Relaxed structures: Pm-3n W(100) on P63/mmc AlTi4N3(0001)

3 cells of W(100) on 10 of AlTi4N3(0001), with [010] along [1-100]; the film is strained by +2.4% and −1.5% in the plane and −0.1% along its normal. The learned potential PET-MAD placed the film on the substrate, for up to three pairs of terminations. DFT then relaxed up to 6 Å on each side of the interface, with the rest of the substrate held and the rest of the film rigid, and the same atoms of each slab alone.

The interface (Al10N30Ti40W60), relaxed in r2SCAN+rVV10:
140
Lattice="0 5.1589 0 -14.8924 0 0 0 0 35.84" pbc="T T F"
Al -13.407 0.855 6.55
Al -10.429 0.855 6.55
Al -7.45 0.855 6.55
Al -4.472 0.855 6.55
Al -1.493 0.855 6.55
Al -11.918 3.435 6.55
Al -8.939 3.435 6.55
Al -5.961 3.435 6.55
Al -2.982 3.435 6.55
Al -0.004 3.435 6.55
Ti -13.407 2.578 8.771
Ti -10.429 2.578 8.771
Ti -7.45 2.578 8.771
Ti -4.472 2.578 8.771
Ti -1.494 2.578 8.771
Ti -11.918 5.157 8.771
Ti -8.94 5.157 8.771
Ti -5.961 5.157 8.771
Ti -2.983 5.157 8.771
Ti -0.004 5.157 8.771
N -11.918 1.719 9.924
N -8.939 1.719 9.924
N -5.961 1.719 9.924
N -2.982 1.719 9.924
N -0.004 1.719 9.924
N -13.407 4.298 9.924
N -10.428 4.298 9.924
N -7.45 4.298 9.924
N -4.471 4.298 9.924
N -1.493 4.298 9.924
Ti -13.41 0.859 11.12
Ti -10.431 0.859 11.12
Ti -7.453 0.859 11.12
Ti -4.474 0.859 11.12
Ti -1.496 0.859 11.12
Ti -11.921 3.438 11.12
Ti -8.942 3.438 11.12
Ti -5.964 3.438 11.12
Ti -2.985 3.438 11.12
Ti -0.007 3.438 11.12
N -11.922 0.001 12.364
N -2.982 0.004 12.363
N -13.408 2.58 12.365
N -10.43 2.577 12.363
N -7.454 2.576 12.367
N -4.473 2.577 12.361
N -1.496 2.583 12.364
N -8.938 5.156 12.364
N -5.966 5.156 12.362
N -0.006 5.157 12.363
Ti -11.93 1.705 13.628
Ti -8.927 1.706 13.637
Ti -5.974 1.715 13.628
Ti -2.976 1.704 13.621
Ti -0.007 1.729 13.629
Ti -13.402 4.3 13.625
Ti -10.438 4.29 13.618
Ti -7.453 4.29 13.643
Ti -4.46 4.292 13.614
Ti -1.506 4.301 13.624
N -13.424 0.859 14.829
N -10.442 0.853 14.795
N -4.459 0.859 14.794
N -1.49 0.867 14.823
N -8.919 3.43 14.819
N -5.984 3.425 14.813
N -0.004 3.412 14.832
N -11.931 3.46 14.822
N -2.979 3.467 14.825
N -7.444 0.837 14.869
Ti -0.018 0.003 15.926
Ti -10.417 2.594 15.911
Ti -4.494 2.606 15.921
Ti -11.949 0.023 16.012
Ti -2.963 0.042 16.031
Ti -13.386 2.592 16.018
Ti -1.516 2.608 16.006
Ti -8.971 5.146 15.975
Ti -5.907 5.153 15.95
Ti -7.453 2.554 16.057
W -10.05 1.262 18.231
W -5.101 1.323 18.231
W -0.118 1.494 18.216
W -11.292 3.865 18.342
W -3.851 3.932 18.336
W -13.765 4.057 18.348
W -8.813 3.809 18.384
W -6.348 3.87 18.362
W -1.366 4.082 18.361
W -7.574 1.254 19.205
W -12.539 1.381 19.208
W -2.6 1.426 19.176
W -10.052 0.051 20.722
W -5.089 0.059 20.723
W -0.127 0.089 20.734
W -10.059 2.623 20.735
W -5.079 2.629 20.727
W -0.127 2.663 20.721
W -12.537 3.946 20.736
W -7.568 3.879 20.745
W -2.607 3.966 20.738
W -7.571 1.322 21.857
W -12.538 1.358 21.859
W -2.605 1.371 21.851
W -10.054 1.351 23.204
W -5.09 1.351 23.204
W -0.126 1.351 23.204
W -13.775 3.93 23.203
W -11.294 3.93 23.205
W -8.811 3.93 23.203
W -6.33 3.93 23.205
W -3.847 3.93 23.203
W -1.366 3.93 23.205
W -12.533 1.35 24.443
W -7.569 1.35 24.443
W -2.605 1.35 24.443
W -10.052 0.07 25.724
W -5.088 0.07 25.724
W -0.124 0.07 25.724
W -10.051 2.632 25.722
W -5.087 2.632 25.722
W -0.123 2.632 25.722
W -12.533 3.931 25.713
W -7.569 3.931 25.713
W -2.605 3.931 25.713
W -12.533 1.349 26.974
W -7.568 1.349 26.974
W -2.604 1.349 26.974
W -13.777 3.933 28.155
W -11.277 3.929 28.153
W -8.813 3.933 28.155
W -6.313 3.929 28.153
W -3.849 3.933 28.155
W -1.349 3.929 28.153
W -10.047 1.353 28.373
W -5.082 1.353 28.373
W -0.118 1.353 28.373
W -12.527 1.347 29.348
W -7.562 1.347 29.348
W -2.598 1.347 29.348

The strained slab of Pm-3n W(100) alone (W60), relaxed in r2SCAN+rVV10:
60
Lattice="0 5.1589 0 -14.8924 0 0 0 0 25.6" pbc="T T F"
W -10.055 1.347 7.239
W -5.091 1.347 7.239
W -0.127 1.347 7.239
W -13.793 3.926 7.362
W -11.28 3.926 7.363
W -8.829 3.926 7.362
W -6.316 3.926 7.363
W -3.864 3.926 7.362
W -1.352 3.926 7.363
W -12.538 1.346 8.224
W -7.574 1.346 8.224
W -2.61 1.346 8.224
W -10.056 0.073 9.701
W -5.092 0.073 9.701
W -0.127 0.073 9.701
W -10.056 2.62 9.701
W -5.092 2.62 9.701
W -0.127 2.62 9.701
W -12.538 3.926 9.72
W -7.574 3.926 9.72
W -2.61 3.926 9.72
W -12.538 1.347 10.873
W -7.574 1.347 10.873
W -2.61 1.347 10.873
W -10.056 1.347 12.187
W -5.092 1.347 12.187
W -0.128 1.347 12.187
W -13.777 3.926 12.186
W -11.296 3.926 12.188
W -8.813 3.926 12.186
W -6.332 3.926 12.188
W -3.849 3.926 12.186
W -1.368 3.926 12.188
W -12.535 1.346 13.426
W -7.571 1.346 13.426
W -2.607 1.346 13.426
W -10.054 0.066 14.707
W -5.09 0.066 14.707
W -0.126 0.066 14.707
W -10.053 2.627 14.705
W -5.088 2.627 14.705
W -0.124 2.627 14.705
W -12.535 3.927 14.696
W -7.571 3.927 14.696
W -2.607 3.927 14.696
W -12.534 1.345 15.956
W -7.57 1.345 15.956
W -2.606 1.345 15.956
W -13.779 3.929 17.138
W -11.279 3.925 17.136
W -8.815 3.929 17.138
W -6.315 3.925 17.136
W -3.851 3.929 17.138
W -1.351 3.925 17.136
W -10.048 1.348 17.356
W -5.084 1.348 17.356
W -0.12 1.348 17.356
W -12.528 1.343 18.331
W -7.564 1.343 18.331
W -2.6 1.343 18.331

The interface (Al10N30Ti40W60), relaxed in r2SCAN+rVV10:
140
Lattice="0 5.1589 0 -14.8924 0 0 0 0 35.84" pbc="T T F"
Al -13.407 0.855 6.778
Al -10.429 0.855 6.778
Al -7.45 0.855 6.778
Al -4.472 0.855 6.778
Al -1.493 0.855 6.778
Al -11.918 3.435 6.778
Al -8.939 3.435 6.778
Al -5.961 3.435 6.778
Al -2.982 3.435 6.778
Al -0.004 3.435 6.778
Ti -13.407 2.578 8.999
Ti -10.429 2.578 8.999
Ti -7.45 2.578 8.999
Ti -4.472 2.578 8.999
Ti -1.494 2.578 8.999
Ti -11.918 5.157 8.999
Ti -8.94 5.157 8.999
Ti -5.961 5.157 8.999
Ti -2.983 5.157 8.999
Ti -0.004 5.157 8.999
N -11.918 1.719 10.152
N -8.939 1.719 10.152
N -5.961 1.719 10.152
N -2.982 1.719 10.152
N -0.004 1.719 10.152
N -13.407 4.298 10.152
N -10.428 4.298 10.152
N -7.45 4.298 10.152
N -4.471 4.298 10.152
N -1.493 4.298 10.152
Ti -13.41 0.859 11.348
Ti -10.431 0.859 11.348
Ti -7.453 0.859 11.348
Ti -4.474 0.859 11.348
Ti -1.496 0.859 11.348
Ti -11.921 3.438 11.348
Ti -8.942 3.438 11.348
Ti -5.964 3.438 11.348
Ti -2.985 3.438 11.348
Ti -0.007 3.438 11.348
N -11.92 0.005 12.598
N -5.971 0 12.591
N -2.977 0 12.591
N -13.408 2.584 12.594
N -10.431 2.583 12.594
N -7.453 2.579 12.592
N -4.474 2.58 12.583
N -1.495 2.58 12.592
N -8.94 5.157 12.592
N -0.008 5.157 12.592
Ti -5.976 1.714 13.848
Ti -2.971 1.715 13.849
Ti -4.473 4.302 13.834
Ti -11.92 1.706 13.857
Ti -8.927 1.733 13.859
Ti -0.021 1.734 13.858
Ti -13.386 4.312 13.862
Ti -10.455 4.312 13.862
Ti -7.438 4.291 13.866
Ti -1.51 4.293 13.866
N -13.409 0.872 15.045
N -10.431 0.871 15.044
N -4.474 0.858 14.997
N -8.926 3.419 15.05
N -0.021 3.42 15.049
N -7.429 0.864 15.072
N -1.52 0.864 15.072
N -6.018 3.429 15.072
N -2.929 3.431 15.072
N -11.921 3.488 15.063
Ti -4.473 2.632 16.044
Ti -10.437 2.624 16.146
Ti -8.912 5.143 16.139
Ti -0.036 5.145 16.136
Ti -13.405 2.623 16.15
Ti -5.932 5.135 16.233
Ti -3.019 5.137 16.238
Ti -7.479 2.543 16.348
Ti -1.468 2.547 16.341
Ti -11.919 0.037 16.379
W -14.389 1.401 18.147
W -9.485 1.399 18.148
W -4.494 1.422 18.11
W -14.401 3.982 18.897
W -9.475 3.983 18.895
W -4.493 4.031 18.91
W -7.004 0.19 19.031
W -1.98 0.19 19.039
W -11.937 2.652 18.983
W -6.96 2.741 19.199
W -2.025 2.742 19.191
W -11.939 0.113 19.264
W -14.424 1.43 20.514
W -9.453 1.429 20.514
W -4.492 1.407 20.481
W -11.939 1.446 21.642
W -6.971 1.409 21.636
W -2.013 1.41 21.636
W -13.188 3.993 21.599
W -10.689 3.993 21.599
W -8.22 4.012 21.591
W -5.726 4.003 21.593
W -3.259 4.002 21.592
W -0.764 4.012 21.591
W -14.42 1.423 22.97
W -9.457 1.423 22.971
W -4.492 1.438 22.956
W -11.94 0.137 24.154
W -6.975 0.137 24.154
W -2.011 0.137 24.154
W -11.938 2.716 24.153
W -6.973 2.716 24.153
W -2.009 2.716 24.153
W -14.42 4.006 24.154
W -9.456 4.006 24.154
W -4.492 4.006 24.154
W -14.421 1.425 25.453
W -9.457 1.425 25.453
W -4.493 1.425 25.453
W -11.935 1.427 26.616
W -6.971 1.427 26.616
W -2.007 1.427 26.616
W -13.185 4.004 26.621
W -10.686 4.003 26.62
W -8.221 4.004 26.621
W -5.722 4.003 26.62
W -3.257 4.004 26.621
W -0.758 4.003 26.62
W -14.413 1.419 28.095
W -9.449 1.419 28.095
W -4.485 1.419 28.095
W -11.929 0.136 28.946
W -6.965 0.136 28.946
W -2.001 0.136 28.946
W -11.93 2.71 28.943
W -6.966 2.71 28.943
W -2.001 2.71 28.943
W -14.411 4.01 29.062
W -9.447 4.01 29.062
W -4.483 4.01 29.062

The strained slab of Pm-3n W(100) alone (W60), relaxed in r2SCAN+rVV10:
60
Lattice="0 5.1589 0 -14.8924 0 0 0 0 25.6" pbc="T T F"
W -14.428 1.439 7.284
W -9.464 1.439 7.284
W -4.5 1.439 7.284
W -14.429 4.019 8.294
W -9.465 4.019 8.294
W -4.501 4.019 8.294
W -11.947 0.158 8.438
W -6.983 0.158 8.438
W -2.018 0.158 8.438
W -11.947 2.72 8.438
W -6.982 2.72 8.438
W -2.018 2.72 8.438
W -14.429 1.439 9.655
W -9.465 1.439 9.655
W -4.5 1.439 9.655
W -11.947 1.439 10.928
W -6.983 1.439 10.928
W -2.018 1.439 10.928
W -13.191 4.019 10.869
W -10.703 4.019 10.869
W -8.227 4.019 10.869
W -5.738 4.019 10.869
W -3.263 4.019 10.869
W -0.774 4.019 10.869
W -14.428 1.439 12.207
W -9.464 1.439 12.207
W -4.5 1.439 12.207
W -11.947 0.15 13.41
W -6.983 0.15 13.41
W -2.019 0.15 13.41
W -11.945 2.729 13.408
W -6.981 2.729 13.408
W -2.017 2.729 13.408
W -14.428 4.018 13.409
W -9.464 4.018 13.409
W -4.5 4.018 13.409
W -14.429 1.437 14.708
W -9.465 1.437 14.708
W -4.5 1.437 14.708
W -11.943 1.439 15.871
W -6.979 1.439 15.871
W -2.015 1.439 15.871
W -13.193 4.016 15.877
W -10.694 4.016 15.875
W -8.229 4.016 15.877
W -5.73 4.016 15.875
W -3.265 4.016 15.877
W -0.765 4.016 15.875
W -14.421 1.432 17.35
W -9.457 1.432 17.35
W -4.493 1.432 17.35
W -11.937 0.148 18.201
W -6.973 0.148 18.201
W -2.009 0.148 18.201
W -11.938 2.723 18.199
W -6.973 2.723 18.199
W -2.009 2.723 18.199
W -14.419 4.023 18.317
W -9.455 4.023 18.317
W -4.491 4.023 18.317
